Relaxed structures: P21/c ZnAs2(100) on Cmce Bi2TeO6(010)

1 cell of ZnAs2(100) on 2 of Bi2TeO6(010), with [001] along [10-1]; the film is strained by −0.8% and −4.9% in the plane and +2.6% along its normal. The learned potential PET-MAD placed the film on the substrate, for up to three pairs of terminations. DFT then relaxed up to 6 Å on each side of the interface, with the rest of the substrate held and the rest of the film rigid, and the same atoms of each slab alone.

The interface (48 As, 24 Bi, 72 O, 12 Te and 24 Zn atoms), relaxed in r2SCAN+rVV10:
180
Lattice="5.362 5.3732 0 -5.362 5.3732 0 0 0 67.2" pbc="T T F"
O -1.409 1.718 7.389
O -4.091 6.346 7.391
O 1.271 6.346 7.391
O -1.409 7.091 7.389
Bi 0.225 2.377 8.448
Bi -2.455 5.683 8.439
Bi 2.907 5.683 8.439
Bi 0.225 7.751 8.448
O -0.152 0.562 9.713
O -0.152 5.935 9.713
O -2.833 7.492 9.716
O 2.529 7.492 9.716
O -1.135 3.772 11.031
O -3.817 4.286 11.03
O 1.545 4.286 11.03
O -1.135 9.145 11.031
Te 2.643 2.679 11.523
Te -0.037 5.378 11.522
Te 5.325 5.378 11.522
Te 2.643 8.053 11.523
O 1.063 1.587 11.986
O -1.618 6.473 11.989
O 3.744 6.473 11.989
O 1.063 6.96 11.986
O -2.681 3.08 13.359
O 2.681 3.08 13.359
O 0 4.98 13.359
O 0 10.353 13.359
Bi 0 2.739 14.373
Bi -2.681 5.321 14.373
Bi 2.681 5.321 14.373
Bi 0 8.112 14.373
O -4.022 4.03 15.641
O -1.341 4.03 15.641
O 1.341 4.03 15.641
O 4.021 4.03 15.641
O -1.341 1.343 15.679
O 1.341 1.343 15.679
O -1.341 6.717 15.679
O 1.341 6.717 15.679
Bi 0 0.052 16.947
Bi 0 5.425 16.947
Bi -2.681 8.008 16.947
Bi 2.681 8.008 16.947
O 0 2.293 17.961
O -2.681 5.766 17.961
O 2.681 5.766 17.961
O 0 7.667 17.961
O -4.021 4.03 19.341
O -1.341 4.03 19.341
O 1.341 4.03 19.341
O 4.022 4.03 19.341
Te 0 2.687 19.783
Te -2.681 5.373 19.783
Te 2.681 5.373 19.783
Te 0 8.06 19.783
O -1.341 1.343 20.225
O 1.341 1.343 20.225
O -1.341 6.717 20.225
O 1.341 6.717 20.225
O 0 3.08 21.605
O -2.681 4.98 21.605
O 2.681 4.98 21.605
O 0 8.453 21.605
Bi -2.681 2.739 22.619
Bi 2.681 2.739 22.619
Bi 0 5.321 22.619
Bi 0 10.695 22.619
O -1.341 1.343 23.925
O 1.341 1.343 23.925
O -4.022 4.03 23.887
O -1.341 4.03 23.887
O 1.341 4.03 23.887
O 4.021 4.03 23.887
O -1.341 6.717 23.925
O 1.341 6.717 23.925
Bi 0 2.635 25.193
Bi -2.681 5.425 25.193
Bi 2.681 5.425 25.193
Bi 0 8.008 25.193
O 0 0.393 26.207
O 0 5.766 26.207
O -2.681 7.667 26.207
O 2.681 7.667 26.207
O -1.064 3.792 27.629
O 1.613 4.263 27.616
O -1.101 9.178 27.589
O -3.737 4.296 27.677
Te -2.65 2.691 28.027
Te -5.348 5.374 28.04
Te 0.046 5.393 28.037
Te -2.648 8.045 28.042
O 1.124 7.016 28.444
O 1.129 1.585 28.498
O -1.566 6.444 28.48
O 3.789 6.469 28.46
O -0.005 10.224 29.847
O 2.759 3.114 29.888
O -2.483 3.175 29.855
O 0.207 4.975 29.851
Bi -3.159 4.921 30.938
Bi 3.028 5.004 30.924
Bi -0.089 3.207 31.113
Bi -0.214 7.681 31.7
O 1.426 4.216 32.145
O -1.427 4.464 32.112
O 1.497 8.82 32.242
O -1.259 9.342 32.32
Zn -2.517 3.427 33.787
As -0.775 1.672 33.924
Zn 1.517 4.615 34.041
As -0.107 6.494 34.192
As -2.037 5.436 35.256
As 3.453 5.384 35.277
As 0.672 2.85 35.444
As 0.993 8.201 35.462
Zn -3.281 6.824 36.843
Zn -0.543 9.484 36.839
As -0.719 4.222 36.879
As 2.215 6.705 36.899
Zn -1.944 2.784 38.343
As -4.594 5.465 38.284
Zn 0.729 5.476 38.33
As -1.953 8.195 38.258
As -0.578 1.395 39.792
As 2.149 4.144 39.829
As -3.284 4.175 39.831
As -0.695 6.842 39.793
As 1.121 2.41 41.177
Zn 3.985 4.949 41.232
Zn -2.502 6.03 41.23
As 0.338 8.547 41.174
Zn 0.169 3.337 43.219
Zn 1.295 7.626 43.219
As -1.543 5.112 43.273
As 3.04 5.878 43.276
As -3.282 4.104 44.617
As 2.01 4.141 44.619
As -0.62 1.517 44.659
As -0.51 6.814 44.657
Zn -4.629 5.475 46.108
Zn -1.942 8.174 46.09
As -1.965 2.824 46.185
As 0.755 5.457 46.198
As -3.306 6.85 47.533
As -0.582 9.482 47.547
Zn -0.609 4.136 47.642
Zn 2.082 6.831 47.622
As 0.806 2.798 49.11
As 3.441 5.423 49.074
As -2.038 5.497 49.074
As 0.736 8.203 49.113
As -0.222 1.064 50.459
Zn 2.642 3.603 50.513
Zn -3.845 4.684 50.512
As -1.005 7.201 50.456
Zn -1.174 1.991 52.501
Zn -0.047 6.28 52.5
As -2.886 3.767 52.555
As 1.697 4.532 52.558
As 0.667 2.796 53.901
As -1.853 5.468 53.939
As 3.399 5.545 53.941
As 0.738 8.132 53.898
Zn -3.283 6.847 55.345
Zn -0.582 9.514 55.367
As -0.587 4.107 55.485
As 2.043 6.845 55.472
As -4.647 5.532 56.803
As -1.905 8.143 56.805
Zn -1.96 2.788 56.914
Zn 0.729 5.483 56.915
As 2.123 4.121 58.348
As -3.314 4.185 58.349
As -0.625 1.43 58.4
As -0.626 6.813 58.405
Zn 1.513 2.013 59.349
Zn -0.053 8.95 59.358
As 3.642 5.224 59.891
As -2.21 5.711 59.884

The strained slab of P21/c ZnAs2(100) alone (48 As and 24 Zn atoms), relaxed in r2SCAN+rVV10:
72
Lattice="5.362 5.3732 0 -5.362 5.3732 0 0 0 40.32" pbc="T T F"
As -0.898 1.779 7.13
As -0.404 6.655 7.129
Zn -2.584 3.431 7.648
Zn 1.246 4.966 7.645
As -1.997 5.563 8.601
As 3.376 5.554 8.601
As 0.612 2.883 8.676
As 0.698 8.163 8.678
Zn -3.357 6.884 10.126
Zn -0.662 9.571 10.126
As -0.73 4.234 10.202
As 2.042 6.814 10.203
Zn -2.035 2.842 11.632
As -4.664 5.512 11.566
As -2.036 8.251 11.552
Zn 0.661 5.513 11.657
As -0.652 1.445 13.087
As -3.357 4.225 13.125
As 2.075 4.194 13.123
As -0.769 6.892 13.087
As 1.047 2.46 14.472
Zn 3.911 4.999 14.526
Zn -2.576 6.08 14.524
As 0.264 8.597 14.468
Zn 0.096 3.387 16.514
Zn 1.222 7.676 16.513
As -1.617 5.162 16.567
As 2.966 5.928 16.57
As -3.355 4.154 17.911
As 1.936 4.191 17.914
As -0.694 1.567 17.953
As -0.584 6.864 17.952
Zn -4.703 5.525 19.402
Zn -2.015 8.224 19.384
As -2.039 2.874 19.479
As 0.681 5.507 19.492
As -3.379 6.9 20.827
As -0.656 9.532 20.841
Zn -0.682 4.186 20.937
Zn 2.008 6.881 20.916
As 0.733 2.848 22.405
As -2.111 5.547 22.368
As 3.368 5.473 22.368
As 0.662 8.253 22.407
As -0.295 1.114 23.753
Zn 2.568 3.653 23.808
Zn -3.919 4.734 23.806
As -1.078 7.251 23.75
Zn -1.247 2.041 25.795
As -2.959 3.817 25.849
Zn -0.121 6.33 25.795
As 1.623 4.582 25.852
As 0.594 2.846 27.195
As -1.926 5.518 27.233
As 3.326 5.595 27.235
As 0.664 8.182 27.193
Zn -3.356 6.897 28.639
Zn -0.656 9.564 28.661
As -0.66 4.157 28.779
As 1.969 6.895 28.766
As -4.721 5.582 30.097
As -1.979 8.193 30.099
Zn -2.033 2.838 30.208
Zn 0.655 5.533 30.209
As -3.388 4.235 31.643
As 2.049 4.171 31.642
As -0.698 1.48 31.694
As -0.7 6.863 31.699
Zn 1.44 2.063 32.643
Zn -0.126 8.999 32.652
As 3.568 5.274 33.185
As -2.283 5.761 33.179
